Relaxed point defects in Y2Si2O7 (P-1)

Each is one defect in a periodic cell, named by the atoms that it adds and removes. Nearby atoms may have rearranged, and its site needn't be the most stable one. Unless it was free, the lattice is the bulk crystal's, which may come from another functional.

Te in place of one Si atom (O56Si15TeY16, charge +2), loosely relaxed in r2SCAN:
88
Lattice="-6.3989 -6.6304 -0.0028 -6.8168 6.6374 0.0143 0.2058 0.9297 -11.9933" pbc="T T T"
O -8.034 0.282 -11.967
O -4.783 1.463 -11.96
O -6.385 -1.349 -10.965
O -6.544 5.298 -11.019
O -8.429 2.767 -10.839
O -1.863 2.778 -10.846
Y -10.809 -0.262 -10.674
Si -0.789 -0.131 -10.656
Y -5.914 -3.589 -10.607
Y -4.287 -0.25 -10.551
Y -6.116 3.055 -10.579
O -3.925 -2.511 -10.518
Si -7.442 -0.164 -10.527
O -4.145 4.121 -10.477
O -6.2 -5.741 -9.859
Si -9.709 3.035 -9.898
Si -3.113 3.04 -9.859
O -2.083 -0.552 -9.803
O -6.451 0.885 -9.783
O -8.713 -0.613 -9.671
O -10.598 1.732 -9.479
O -4.006 1.743 -9.426
O -5.899 -3.163 -8.321
O -8.982 -3.088 -8.304
O -4.559 -0.731 -8.293
O -6.103 3.47 -8.253
O -9.186 3.552 -8.335
O -11.156 -0.744 -8.247
Y -12.327 1.268 -7.739
Y -5.739 1.282 -7.678
Y -2.25 -0.82 -7.643
Si -5.486 -1.843 -7.505
Y -8.901 -0.839 -7.542
O -8 1.239 -7.474
O -1.371 1.246 -7.501
Si -5.665 4.781 -7.434
Si -9.012 2.423 -7.137
Si -2.411 2.399 -7.117
O -6.698 -0.95 -6.879
O -6.892 5.685 -6.835
O -10.394 1.706 -6.657
O -3.775 1.662 -6.637
O -4.468 -2.298 -6.29
O -4.656 4.292 -6.195
O -8.26 -3.37 -5.821
O -8.451 3.276 -5.846
O -2.604 -0.68 -5.392
O -9.246 -0.658 -5.28
O -6.061 -4.746 -5.07
Si -3.961 -1.448 -5.014
O -6.299 1.886 -5.03
Si -10.562 -1.525 -4.873
Si -7.316 -3.84 -4.526
O -11.634 -0.408 -4.493
O -4.996 -0.378 -4.463
Y -10.655 1.527 -4.486
Si -7.549 2.815 -4.529
Y -0.632 -0.28 -4.376
Y -4.076 1.707 -4.409
Y -7.249 -0.298 -4.273
O -3.788 -2.75 -3.96
O -6.95 -2.512 -3.678
O -8.492 1.742 -3.694
O -1.847 1.676 -3.726
O -4.007 3.985 -3.675
O -7.205 4.144 -3.679
O -2.541 -0.899 -2.522
O -9.153 -0.733 -2.488
O -13.004 0.15 -2.293
O -4.334 1.5 -2.264
O -10.995 2.107 -2.242
Te -3.438 -2.466 -2.125
Si -9.963 -2.101 -2.115
O -6.607 0.02 -2.137
O -8.933 -3.176 -1.5
Si -5.376 -5.395 -1.425
Si -5.59 1.054 -1.371
Y -6.944 4.599 -1.381
Y -7.053 -2.107 -1.328
Y -8.737 1.111 -1.172
Y -2.275 1.251 -1.196
O -8.923 3.385 -1.189
O -4.795 4.731 -1.114
O -4.772 -1.957 -1.033
O -6.53 -4.347 -0.93
O -6.641 2.246 -0.944
O -1.427 -0.543 -0.133
O -11.444 0.674 -0.107

Te in place of one Si atom (O56Si15TeY16), loosely relaxed in r2SCAN:
88
Lattice="-6.3989 -6.6304 -0.0028 -6.8168 6.6374 0.0143 0.2058 0.9297 -11.9933" pbc="T T T"
O -11.463 1.507 -11.978
O -4.867 1.684 -11.87
O -6.591 5.329 -11.012
O -6.473 -1.34 -10.91
O -8.497 2.816 -10.86
O -1.883 2.827 -10.824
Y -5.953 -3.576 -10.614
Y -10.87 -0.231 -10.639
Si -0.826 -0.096 -10.624
Y -6.186 3.094 -10.601
Y -4.324 -0.165 -10.531
Si -7.483 -0.101 -10.539
O -3.991 -2.486 -10.44
O -4.189 4.171 -10.444
Si -9.749 3.066 -9.88
Si -3.139 3.095 -9.853
O -6.241 -5.737 -9.787
O -2.12 -0.538 -9.785
O -6.493 0.944 -9.782
O -8.771 -0.527 -9.689
O -10.626 1.759 -9.443
O -4.006 1.801 -9.373
O -5.963 -3.124 -8.331
O -9.004 -3.022 -8.29
O -4.651 -0.629 -8.33
O -6.129 3.527 -8.282
O -9.157 3.571 -8.341
O -11.182 -0.695 -8.218
Y -12.338 1.336 -7.682
Y -5.729 1.351 -7.685
Si -5.521 -1.787 -7.556
Y -2.321 -0.781 -7.649
Y -8.93 -0.774 -7.548
O -7.977 1.237 -7.534
O -1.405 1.282 -7.531
Si -5.704 4.823 -7.431
Si -8.956 2.438 -7.151
Si -2.414 2.449 -7.117
O -6.72 -0.952 -6.836
O -6.935 5.728 -6.85
O -10.325 1.716 -6.651
O -3.775 1.724 -6.608
O -4.358 -2.24 -6.499
O -4.718 4.296 -6.203
O -8.221 3.26 -5.942
O -8.202 -3.343 -5.842
O -2.632 -0.605 -5.419
O -9.271 -0.698 -5.291
O -6.046 -4.775 -5.128
Si -3.867 -1.625 -5.083
O -6.208 1.788 -5.025
Si -10.583 -1.578 -4.863
Si -7.286 -3.862 -4.553
Si -7.464 2.753 -4.553
O -4.963 -0.623 -4.452
O -11.655 -0.469 -4.448
Y -0.655 -0.354 -4.359
Y -4.013 1.427 -4.384
Y -10.597 1.494 -4.437
O -3.434 -2.945 -4.298
Y -7.227 -0.386 -4.278
O -8.399 1.65 -3.758
O -1.817 1.66 -3.757
O -6.92 -2.57 -3.663
O -3.948 3.914 -3.703
O -7.136 4.081 -3.696
O -9.057 -0.803 -2.512
O -2.542 -0.788 -2.544
O -10.929 1.6 -2.254
O -6.533 0.028 -2.154
O -4.327 1.521 -2.24
O -6.793 6.727 -2.237
Te -3.701 -2.255 -2.113
Si -9.938 -2.137 -2.136
O -8.898 -3.176 -1.463
Si -12.218 1.103 -1.407
Si -5.605 1.118 -1.353
Y -7.086 4.572 -1.387
Y -6.985 -2.065 -1.283
Y -8.789 1.192 -1.262
Y -2.206 1.237 -1.283
O -9.091 3.473 -1.287
O -4.829 4.735 -1.212
O -6.45 -4.329 -0.983
O -6.718 2.293 -1.019
O -4.695 -1.653 -0.632
O -1.481 -0.49 -0.078
O -8.208 -0.553 -0.002

Te in place of one Si atom (O56Si15TeY16, charge -2), loosely relaxed in r2SCAN:
88
Lattice="-6.3989 -6.6304 -0.0028 -6.8168 6.6374 0.0143 0.2058 0.9297 -11.9933" pbc="T T T"
O -11.51 1.47 -11.887
O -3.867 1.954 -11.9
O -6.62 5.317 -10.965
O -6.45 -1.412 -10.924
O -8.206 -3.736 -10.796
O -8.536 2.776 -10.809
Y -6.015 -3.626 -10.594
Y -10.863 -0.257 -10.614
Si -7.463 -0.167 -10.642
Y -4.291 -0.213 -10.638
Si -0.798 -0.07 -10.564
O -4.019 -2.532 -10.478
Si -3.382 2.807 -10.526
Y -6.359 3.166 -10.503
O -4.273 4.148 -10.541
O -6.464 0.929 -9.943
O -8.756 -0.497 -9.754
O -2.119 -0.501 -9.761
Si -9.791 3.038 -9.848
O -6.203 -5.777 -9.681
O -10.614 1.721 -9.373
O -4.043 1.782 -9.427
O -4.676 -0.672 -8.433
O -5.875 -3.168 -8.264
O -9.221 3.606 -8.328
O -11.188 -0.743 -8.154
O -6.18 3.511 -8.237
O -9.03 -2.932 -8.047
Y -5.75 1.314 -7.756
Y -8.93 -0.837 -7.627
Y -2.408 -0.681 -7.57
Y -12.341 1.296 -7.598
O -8.002 1.285 -7.55
Si -5.469 -1.798 -7.545
O -1.391 1.313 -7.51
Si -5.737 4.793 -7.372
Si -2.487 2.424 -7.126
Si -8.997 2.469 -7.133
O -6.691 -0.952 -6.878
O -6.963 5.729 -6.827
O -3.79 1.482 -6.739
O -10.349 1.766 -6.575
O -4.274 -2.09 -6.465
O -4.844 4.211 -6.11
O -8.289 3.337 -5.936
O -8.497 -3.63 -5.613
O -9.211 -0.889 -5.392
O -2.578 -0.604 -5.282
O -6.103 -4.785 -5.146
O -6.223 1.838 -5.149
Si -10.576 -1.584 -4.87
Si -3.883 -1.55 -4.945
Si -7.462 2.776 -4.613
Si -7.342 -3.943 -4.488
O -4.985 -0.465 -4.52
O -11.576 -0.392 -4.512
Y -7.219 -0.347 -4.425
Y -3.997 1.572 -4.445
Y -10.666 1.682 -4.329
Y -7.409 6.245 -4.305
O -3.684 -2.86 -4.105
O -8.434 1.654 -3.903
O -6.939 -2.574 -3.751
O -4.041 3.909 -3.671
O -7.065 4.059 -3.716
O -1.745 1.575 -3.586
O -9.049 -0.879 -2.593
O -2.38 -0.898 -2.357
O -6.681 0.163 -2.384
O -4.312 1.3 -2.349
O -13.047 0.065 -2.249
Si -9.939 -2.163 -2.135
O -10.787 1.478 -2.14
O -8.913 -3.225 -1.494
Y -6.989 -2.084 -1.478
Si -12.136 1.081 -1.353
Y -8.58 1.083 -1.414
O -8.692 3.262 -1.387
Y -7.001 4.627 -1.361
Te -3.427 -2.196 -1.333
Si -5.438 0.755 -1.314
Y -2.195 1.19 -1.285
O -4.787 4.731 -1.161
O -6.351 -4.31 -1.02
O -5.371 -0.781 -0.681
O -6.451 1.896 -0.677
O -8.239 -0.671 -0.096
O -1.234 -0.371 -0.022

Te in place of one Si atom (O56Si15TeY16, charge -4), loosely relaxed in r2SCAN:
88
Lattice="-6.3989 -6.6304 -0.0028 -6.8168 6.6374 0.0143 0.2058 0.9297 -11.9933" pbc="T T T"
O -1.296 0.448 -11.961
O -4.832 1.588 -11.914
O -11.628 1.484 -11.744
O -6.31 -1.306 -11.211
O -6.617 5.284 -10.98
O -8.471 2.828 -10.758
O -1.899 2.852 -10.777
Si -7.381 -0.171 -10.651
Y -10.942 -0.252 -10.583
Y -4.225 -0.271 -10.643
Y -6.193 2.995 -10.62
Si -0.829 -0.134 -10.532
O -4.242 4.104 -10.452
Y -6.079 -3.462 -10.375
O -4.011 -2.585 -10.393
O -8.838 -0.476 -10.029
O -6.463 0.88 -9.8
Si -9.743 3.009 -9.784
Si -3.193 3.047 -9.84
O -6.219 -5.808 -9.685
O -2.117 -0.603 -9.705
O -4.009 1.705 -9.447
O -10.49 1.642 -9.317
O -6.979 -1.682 -8.892
O -9.171 -3.079 -8.258
O -4.627 -0.694 -8.331
O -6.079 3.463 -8.285
O -11.086 -0.794 -8.159
O -9.214 3.598 -8.245
O -5.551 -3.374 -8.081
Y -8.71 -0.805 -7.793
Si -5.791 -1.756 -7.733
Y -5.744 1.259 -7.692
O -8.015 1.306 -7.586
O -1.407 1.335 -7.642
Y -12.3 1.189 -7.547
Y -2.377 -0.745 -7.45
Si -5.673 4.749 -7.404
Si -2.467 2.391 -7.117
Si -8.972 2.462 -7.065
O -6.912 5.694 -6.921
O -6.696 -0.721 -6.692
O -3.842 1.678 -6.662
O -10.314 1.792 -6.457
O -4.864 4.23 -6.071
O -8.162 3.281 -5.887
O -8.279 -3.48 -5.798
Te -4.398 -2.221 -5.632
O -9.182 -0.886 -5.503
O -2.342 -0.086 -5.394
O -6.143 -4.881 -5.054
O -6.184 1.752 -4.982
Si -10.532 -1.534 -4.881
O -4.967 -0.669 -4.57
Si -7.335 -3.897 -4.507
O -11.516 -0.332 -4.475
Si -7.391 2.749 -4.521
Y -7.234 -0.37 -4.41
Y -3.864 1.178 -4.424
Y -0.62 -0.366 -4.25
Y -10.764 1.835 -4.181
O -8.446 1.721 -3.774
O -6.966 -2.54 -3.74
O -3.898 4.014 -3.655
O -7.036 4.057 -3.65
O -1.768 1.718 -3.535
O -4.072 -2.96 -3.054
O -8.913 -0.763 -2.568
O -2.364 -0.877 -2.5
O -6.403 0.104 -2.291
O -4.172 1.521 -2.228
Si -9.804 -2.068 -2.123
O -6.735 6.714 -2.112
O -10.779 1.285 -2.013
Si -3.264 -2.154 -1.94
Y -6.686 -2.055 -1.461
O -8.746 -3.09 -1.432
Si -5.484 1.116 -1.4
Y -8.639 1.218 -1.354
Y -2.086 1.268 -1.28
O -8.953 3.484 -1.267
Y -7.04 4.582 -1.334
O -11.086 -1.815 -1.16
Si -12.159 1.055 -1.233
O -6.357 -4.316 -0.971
O -6.557 2.319 -1.021
O -4.388 -1.707 -0.855
O -7.899 -0.426 -0.117

Te in place of one Si atom (O56Si15TeY16, charge -3, atomic moments summing to 0.7 μB), loosely relaxed in r2SCAN:
88
Lattice="-6.3989 -6.6304 -0.0028 -6.8168 6.6374 0.0143 0.2058 0.9297 -11.9933" pbc="T T T"
O -3.856 1.973 -11.951
O -11.471 1.522 -11.857
O -6.644 5.313 -10.966
O -6.485 -1.421 -10.901
O -8.22 -3.746 -10.757
O -8.557 2.792 -10.803
Y -6.048 -3.625 -10.593
Y -10.872 -0.264 -10.637
Si -7.491 -0.164 -10.644
Y -4.321 -0.246 -10.61
Si -0.803 -0.068 -10.562
Si -3.403 2.791 -10.559
Y -6.369 3.164 -10.519
O -4.291 4.139 -10.547
O -4.055 -2.545 -10.375
O -6.509 0.934 -9.928
O -8.782 -0.51 -9.759
O -2.131 -0.491 -9.767
Si -9.805 3.017 -9.821
O -6.199 -5.787 -9.674
O -4.086 1.773 -9.46
O -10.586 1.682 -9.33
O -4.697 -0.673 -8.406
O -5.9 -3.187 -8.251
O -9.207 3.59 -8.311
O -6.184 3.494 -8.249
O -9.064 -2.933 -8.074
O -11.192 -0.757 -8.149
Y -5.763 1.3 -7.757
Y -8.942 -0.845 -7.63
Y -2.411 -0.691 -7.572
Y -12.344 1.283 -7.583
Si -5.49 -1.815 -7.537
O -8.01 1.268 -7.532
O -1.405 1.311 -7.529
Si -5.754 4.78 -7.385
Si -2.493 2.432 -7.148
Si -9.001 2.455 -7.115
O -6.716 -0.975 -6.869
O -6.992 5.715 -6.879
O -3.795 1.499 -6.747
O -10.352 1.758 -6.554
O -4.287 -2.111 -6.469
O -4.87 4.194 -6.117
O -8.275 3.327 -5.933
O -8.475 -3.594 -5.66
O -9.236 -0.897 -5.392
O -2.616 -0.599 -5.308
O -6.097 -4.76 -5.171
O -6.231 1.788 -5.187
Si -10.605 -1.594 -4.876
Si -3.896 -1.573 -4.949
Si -7.446 2.745 -4.621
Si -7.339 -3.924 -4.522
O -5.003 -0.491 -4.529
O -11.607 -0.402 -4.543
Y -4.009 1.543 -4.46
Y -7.238 -0.365 -4.412
Y -10.691 1.658 -4.308
Y -0.656 -0.411 -4.246
O -3.678 -2.886 -4.126
O -8.437 1.639 -3.911
O -6.946 -2.567 -3.756
O -4.049 3.902 -3.675
O -6.989 3.996 -3.731
O -1.774 1.623 -3.628
O -9.067 -0.872 -2.592
O -1.984 -0.846 -2.534
O -6.68 0.156 -2.384
O -4.314 1.21 -2.371
O -12.916 0.116 -2.261
Si -9.954 -2.161 -2.131
O -10.748 1.537 -2.114
O -8.928 -3.24 -1.512
Y -7.002 -2.095 -1.47
Te -3.589 -2.162 -1.352
Y -8.595 1.133 -1.404
Y -2.189 1.124 -1.355
O -8.787 3.329 -1.362
Y -7.073 4.661 -1.418
Si -5.446 0.753 -1.286
Si -12.093 1.132 -1.326
O -4.801 4.733 -1.156
O -6.376 -4.311 -0.998
O -6.462 1.931 -0.707
O -5.513 -0.732 -0.552
O -8.286 -0.667 -0.092
O -1.204 -0.332 -0.007

Te in place of one Si atom (O56Si15TeY16, charge -1, atomic moments summing to 0.7 μB), loosely relaxed in r2SCAN:
88
Lattice="-6.3989 -6.6304 -0.0028 -6.8168 6.6374 0.0143 0.2058 0.9297 -11.9933" pbc="T T T"
O -11.563 1.451 -11.905
O -3.884 1.902 -11.883
O -6.609 5.323 -10.983
O -6.445 -1.394 -10.913
O -8.204 -3.761 -10.846
O -8.54 2.783 -10.839
Y -6.006 -3.609 -10.582
Y -10.865 -0.261 -10.612
Si -7.467 -0.158 -10.613
Y -4.322 -0.205 -10.599
Si -0.826 -0.092 -10.579
O -3.999 -2.5 -10.534
Si -3.376 2.789 -10.522
Y -6.36 3.176 -10.483
O -4.266 4.131 -10.55
O -6.449 0.932 -9.931
Si -9.794 3.056 -9.875
O -2.135 -0.54 -9.763
O -6.247 -5.765 -9.718
O -8.762 -0.486 -9.735
O -10.653 1.755 -9.416
O -4.018 1.766 -9.411
O -4.662 -0.688 -8.39
O -5.877 -3.162 -8.264
O -9.229 3.601 -8.343
O -11.192 -0.735 -8.173
O -6.175 3.51 -8.22
O -9.021 -2.941 -8.067
Y -5.746 1.313 -7.727
Y -8.926 -0.853 -7.611
Y -2.398 -0.685 -7.566
Y -12.349 1.298 -7.629
O -8.003 1.283 -7.552
Si -5.473 -1.81 -7.509
O -1.389 1.305 -7.501
Si -5.727 4.801 -7.371
Si -2.479 2.428 -7.125
Si -9.004 2.465 -7.146
O -6.692 -0.955 -6.848
O -6.95 5.735 -6.813
O -3.782 1.494 -6.718
O -10.36 1.759 -6.593
O -4.305 -2.143 -6.402
O -4.819 4.237 -6.11
O -8.328 3.332 -5.926
O -8.476 -3.601 -5.622
O -9.208 -0.85 -5.368
O -2.573 -0.632 -5.285
O -6.228 1.853 -5.158
O -6.088 -4.773 -5.132
Si -10.566 -1.566 -4.86
Si -3.889 -1.539 -4.924
Si -7.466 2.789 -4.615
Si -7.335 -3.928 -4.485
O -11.564 -0.379 -4.476
O -4.976 -0.445 -4.499
Y -7.209 -0.339 -4.407
Y -4.003 1.605 -4.439
Y -10.651 1.667 -4.358
Y -7.399 6.271 -4.337
O -3.7 -2.82 -3.995
O -8.427 1.668 -3.882
O -6.932 -2.567 -3.729
O -4.037 3.922 -3.666
O -7.067 4.081 -3.728
O -1.753 1.585 -3.597
O -9.046 -0.87 -2.568
O -2.416 -0.905 -2.413
O -6.669 0.132 -2.343
O -4.305 1.307 -2.336
O -13.072 0.093 -2.248
Si -9.939 -2.159 -2.132
O -10.798 1.544 -2.135
Te -3.404 -2.288 -1.581
O -8.926 -3.23 -1.49
Y -7.03 -2.073 -1.451
O -8.656 3.278 -1.452
Si -12.149 1.109 -1.36
Y -8.554 1.07 -1.39
Y -6.951 4.654 -1.371
Si -5.4 0.716 -1.29
Y -2.202 1.201 -1.286
O -4.776 4.742 -1.149
O -6.351 -4.277 -1.019
O -5.236 -0.88 -0.763
O -6.441 1.832 -0.638
O -8.235 -0.671 -0.074
O -1.377 -0.487 -0.058

Te in place of one Si atom (O56Si15TeY16, charge +1, atomic moments summing to 0.9 μB), loosely relaxed in r2SCAN:
88
Lattice="-6.3989 -6.6304 -0.0028 -6.8168 6.6374 0.0143 0.2058 0.9297 -11.9933" pbc="T T T"
O -8.02 0.335 -11.984
O -4.856 1.574 -11.894
O -6.567 5.311 -11.012
O -6.43 -1.344 -10.938
O -8.47 2.79 -10.858
O -1.872 2.802 -10.842
Y -5.939 -3.595 -10.613
Y -10.843 -0.253 -10.65
Si -0.812 -0.12 -10.635
Y -6.156 3.066 -10.595
O -3.962 -2.508 -10.49
Y -4.311 -0.215 -10.544
Si -7.465 -0.131 -10.535
O -4.17 4.137 -10.459
Si -9.731 3.046 -9.89
Si -3.125 3.06 -9.86
O -6.233 -5.748 -9.807
O -2.108 -0.561 -9.794
O -6.482 0.914 -9.772
O -8.743 -0.573 -9.681
O -10.611 1.74 -9.457
O -3.997 1.759 -9.402
O -8.989 -3.061 -8.299
O -5.925 -3.147 -8.323
O -4.601 -0.686 -8.321
O -6.114 3.494 -8.267
O -9.174 3.558 -8.34
O -11.162 -0.724 -8.227
Y -12.33 1.299 -7.701
Y -5.73 1.309 -7.684
Y -2.285 -0.803 -7.645
Si -5.496 -1.817 -7.534
Y -8.909 -0.812 -7.546
O -7.99 1.236 -7.493
O -1.384 1.26 -7.512
Si -5.681 4.797 -7.43
Si -8.988 2.431 -7.14
Si -2.409 2.42 -7.117
O -6.7 -0.955 -6.852
O -6.909 5.703 -6.842
O -10.363 1.721 -6.64
O -3.773 1.689 -6.626
O -4.399 -2.267 -6.396
O -4.69 4.284 -6.193
O -8.339 3.278 -5.892
O -8.228 -3.362 -5.828
O -2.617 -0.625 -5.406
O -9.259 -0.687 -5.289
O -6.048 -4.769 -5.095
Si -3.909 -1.529 -5.046
O -6.246 1.839 -5.034
Si -10.569 -1.562 -4.866
Si -7.291 -3.852 -4.537
O -11.641 -0.455 -4.45
Si -7.5 2.784 -4.545
O -4.972 -0.504 -4.432
Y -0.641 -0.32 -4.367
Y -10.619 1.484 -4.443
Y -4.037 1.576 -4.391
Y -7.236 -0.342 -4.281
O -3.573 -2.844 -4.123
O -6.91 -2.543 -3.67
O -8.436 1.689 -3.737
O -1.823 1.675 -3.732
O -3.966 3.934 -3.689
O -7.164 4.108 -3.687
O -9.09 -0.778 -2.511
O -2.504 -0.81 -2.547
O -6.737 6.737 -2.252
O -4.319 1.496 -2.236
O -10.939 1.753 -2.241
Te -3.536 -2.305 -2.127
Si -9.938 -2.124 -2.128
O -6.572 0.033 -2.149
O -8.903 -3.177 -1.478
Si -5.392 -5.494 -1.423
Si -5.599 1.087 -1.355
Y -6.991 4.585 -1.377
Y -7.015 -2.078 -1.301
Y -2.21 1.249 -1.25
O -8.995 3.446 -1.251
Y -8.754 1.152 -1.237
O -4.799 4.735 -1.167
O -6.472 -4.33 -0.971
O -6.677 2.279 -0.987
O -4.721 -1.738 -0.799
O -1.474 -0.527 -0.097
O -11.626 0.59 -0.012

Te in place of one Si atom (O56Si15TeY16, charge +2), relaxed in HSE06:
88
Lattice="-6.3989 -6.6304 -0.0028 -6.8168 6.6374 0.0143 0.2058 0.9297 -11.9933" pbc="T T T"
O -8.018 0.285 -11.973
O -4.789 1.449 -11.955
O -6.378 -1.346 -10.965
O -6.539 5.305 -11.021
O -8.43 2.773 -10.833
O -1.867 2.785 -10.841
Y -10.81 -0.263 -10.667
Si -0.785 -0.125 -10.662
Y -5.914 -3.581 -10.601
Y -6.117 3.056 -10.579
O -3.928 -2.512 -10.503
Y -4.287 -0.252 -10.542
Si -7.434 -0.16 -10.532
O -4.15 4.119 -10.467
O -6.199 -5.735 -9.864
Si -9.71 3.034 -9.891
Si -3.115 3.04 -9.853
O -2.078 -0.543 -9.808
O -6.447 0.885 -9.781
O -8.709 -0.606 -9.681
O -10.595 1.729 -9.477
O -4.004 1.74 -9.425
O -5.884 -3.164 -8.319
O -8.986 -3.092 -8.295
O -11.143 -0.739 -8.25
O -4.549 -0.728 -8.289
O -9.187 3.55 -8.326
O -6.086 3.47 -8.261
Y -12.324 1.27 -7.753
Y -5.734 1.284 -7.69
Y -8.884 -0.829 -7.554
Y -2.235 -0.811 -7.649
Si -5.479 -1.839 -7.51
O -8.001 1.242 -7.473
O -1.375 1.251 -7.498
Si -5.658 4.787 -7.447
Si -9.016 2.42 -7.13
Si -2.42 2.395 -7.108
O -6.695 -0.945 -6.901
O -6.887 5.693 -6.867
O -10.402 1.715 -6.65
O -3.787 1.669 -6.622
O -4.471 -2.287 -6.289
O -4.661 4.304 -6.201
O -8.265 -3.385 -5.811
O -8.446 3.261 -5.84
O -2.588 -0.692 -5.398
O -9.236 -0.662 -5.294
O -6.073 -4.758 -5.048
Si -3.953 -1.442 -5.018
O -6.304 1.877 -5
Si -10.556 -1.517 -4.885
Si -7.327 -3.848 -4.515
O -11.631 -0.403 -4.509
O -4.992 -0.375 -4.471
Y -10.67 1.537 -4.487
Si -7.556 2.807 -4.518
Y -0.627 -0.281 -4.364
Y -4.091 1.707 -4.394
Y -7.251 -0.3 -4.263
O -3.795 -2.747 -3.965
O -6.97 -2.513 -3.677
O -8.505 1.734 -3.696
O -1.858 1.668 -3.72
O -4.008 3.995 -3.683
O -7.216 4.14 -3.673
O -2.554 -0.904 -2.525
O -9.161 -0.723 -2.488
O -12.999 0.145 -2.292
O -4.336 1.493 -2.252
O -11.008 2.116 -2.247
Te -3.439 -2.471 -2.138
Si -9.961 -2.095 -2.122
O -6.606 0.016 -2.138
O -8.931 -3.171 -1.51
Si -5.38 -5.396 -1.421
Si -5.592 1.044 -1.362
Y -6.936 4.596 -1.375
Y -7.052 -2.11 -1.324
Y -8.729 1.106 -1.166
Y -2.279 1.261 -1.186
O -8.917 3.373 -1.225
O -4.779 -1.978 -1.06
O -4.793 4.725 -1.123
O -6.538 -4.355 -0.918
O -6.645 2.233 -0.931
O -1.418 -0.54 -0.139
O -11.444 0.674 -0.106

Te in place of one Si atom (O56Si15TeY16, charge +1, atomic moments summing to 0.8 μB), loosely relaxed in HSE06:
88
Lattice="-6.3989 -6.6304 -0.0028 -6.8168 6.6374 0.0143 0.2058 0.9297 -11.9933" pbc="T T T"
O -4.874 1.565 -11.893
O -6.565 5.315 -11.015
O -6.429 -1.341 -10.944
O -8.472 2.796 -10.85
O -1.875 2.806 -10.839
Y -5.941 -3.593 -10.609
Y -10.85 -0.256 -10.636
Y -4.309 -0.224 -10.559
Si -0.811 -0.117 -10.638
Y -6.158 3.066 -10.597
O -3.971 -2.515 -10.474
Si -7.461 -0.126 -10.542
O -4.176 4.132 -10.451
Si -9.734 3.044 -9.882
Si -3.127 3.056 -9.857
O -6.236 -5.746 -9.804
O -2.106 -0.556 -9.796
O -6.476 0.911 -9.772
O -8.742 -0.567 -9.693
O -10.608 1.735 -9.451
O -3.993 1.751 -9.405
O -8.993 -3.067 -8.294
O -5.913 -3.149 -8.323
O -4.59 -0.688 -8.318
O -6.099 3.493 -8.272
O -9.176 3.555 -8.329
O -11.151 -0.721 -8.229
Y -12.327 1.302 -7.712
Y -5.728 1.312 -7.696
Y -8.891 -0.806 -7.56
Y -2.262 -0.797 -7.648
Si -5.492 -1.816 -7.537
O -7.993 1.241 -7.489
O -1.389 1.262 -7.506
Si -5.675 4.802 -7.441
Si -8.994 2.429 -7.13
Si -2.417 2.416 -7.11
O -6.697 -0.945 -6.875
O -6.903 5.711 -6.866
O -10.371 1.73 -6.628
O -3.785 1.701 -6.611
O -4.408 -2.257 -6.389
O -4.691 4.302 -6.201
O -8.336 3.267 -5.884
O -8.226 -3.375 -5.824
O -2.601 -0.634 -5.411
O -9.248 -0.687 -5.301
O -6.055 -4.779 -5.074
Si -3.903 -1.522 -5.047
O -6.252 1.831 -5.008
Si -10.562 -1.551 -4.875
Si -7.297 -3.859 -4.531
O -11.633 -0.443 -4.46
Si -7.506 2.779 -4.534
O -4.965 -0.497 -4.434
Y -0.631 -0.316 -4.357
Y -10.634 1.505 -4.436
Y -4.054 1.581 -4.381
Y -7.238 -0.345 -4.268
O -3.577 -2.831 -4.112
O -6.924 -2.543 -3.673
O -8.446 1.684 -3.735
O -1.836 1.671 -3.734
O -3.967 3.945 -3.699
O -7.175 4.111 -3.685
O -9.09 -0.774 -2.513
O -2.513 -0.796 -2.55
O -6.57 0.025 -2.153
O -4.319 1.49 -2.227
O -10.952 1.739 -2.237
O -6.739 6.729 -2.249
Te -3.524 -2.299 -2.133
Si -9.933 -2.121 -2.137
O -8.898 -3.173 -1.49
Si -5.399 -5.505 -1.413
Si -5.603 1.08 -1.354
Y -6.981 4.58 -1.373
Y -7.017 -2.081 -1.3
O -8.979 3.439 -1.286
Y -8.759 1.157 -1.242
Y -2.204 1.256 -1.249
O -4.796 4.729 -1.179
O -6.477 -4.337 -0.963
O -6.681 2.271 -0.988
O -4.72 -1.77 -0.81
O -1.465 -0.527 -0.101
O -8.208 -0.587 0.001
O -11.641 0.577 -0.002
